Relaxed point defects in Bi2O2Se (I4/mmm)

Each is one defect in a periodic cell, named by the atoms that it adds and removes. Nearby atoms may have rearranged, and its site needn't be the most stable one. Unless it was free, the lattice is the bulk crystal's, which may come from another functional.

One Bi vacancy (Bi23O24Se12, net moment 3 μB), relaxed in r2SCAN+rVV10:
59
Lattice="7.7568 -7.7568 0 -1.9392 -9.696 -6.0961 -3.8784 27.1488 0" pbc="T T T"
Se 1.939 9.696 -6.061
Se 1.949 -5.808 -6.03
Se -1.957 -1.957 -6.02
Se 1.943 -1.943 -6.001
Se -1.943 1.943 -6.001
Se 1.957 1.957 -6.02
Se -1.949 5.808 -6.03
Bi 0 0 -4.433
Bi 3.851 -7.76 -4.259
Bi -0.003 -3.906 -4.259
Bi 3.878 -3.878 -4.297
Bi 3.906 0.003 -4.259
Bi 0.003 3.906 -4.259
Bi 3.866 -11.648 -4.238
Bi -0.066 -7.823 -4.225
Bi 0.066 7.823 -4.225
Bi -3.866 11.648 -4.238
Bi 0.065 11.57 -4.221
Bi -3.944 15.579 -4.221
O 5.811 -7.768 -3.051
O -0.011 -1.945 -3.051
O 1.945 0.011 -3.051
O 0.011 1.945 -3.051
O 1.938 7.644 -3.107
O -0.113 9.695 -3.107
O 1.94 11.748 -3.107
O -3.766 17.454 -3.107
O 3.88 -5.817 -3.024
O 1.94 -3.876 -3.024
O 3.876 -1.94 -3.024
O 3.907 1.956 -3.016
O -1.94 3.876 -3.024
O 1.956 3.907 -3.016
O -0.017 5.814 -2.995
O 3.903 5.822 -2.989
O -1.942 7.74 -2.995
O -1.935 11.66 -2.989
O -0.024 13.57 -2.989
O -1.943 15.489 -2.989
O 1.923 15.485 -3.016
O -0.029 17.436 -3.016
O -1.936 19.409 -2.995
O -3.861 21.334 -2.995
Bi 5.829 -5.829 -1.802
Bi 1.928 -1.928 -1.802
Bi 5.81 -1.946 -1.756
Bi 1.945 1.945 -1.81
Bi 1.932 5.923 -1.784
Bi -1.834 9.689 -1.784
Bi 1.947 13.469 -1.784
Bi -1.939 13.574 -1.773
Bi 1.934 17.447 -1.81
Bi -2.044 17.46 -1.784
Bi -1.932 21.338 -1.756
Se 3.878 -3.878 -0.03
Se 3.896 -0.015 -0.028
Se -0.015 3.896 -0.028
Se 3.894 15.496 -0.028
Se -0.018 19.407 -0.028
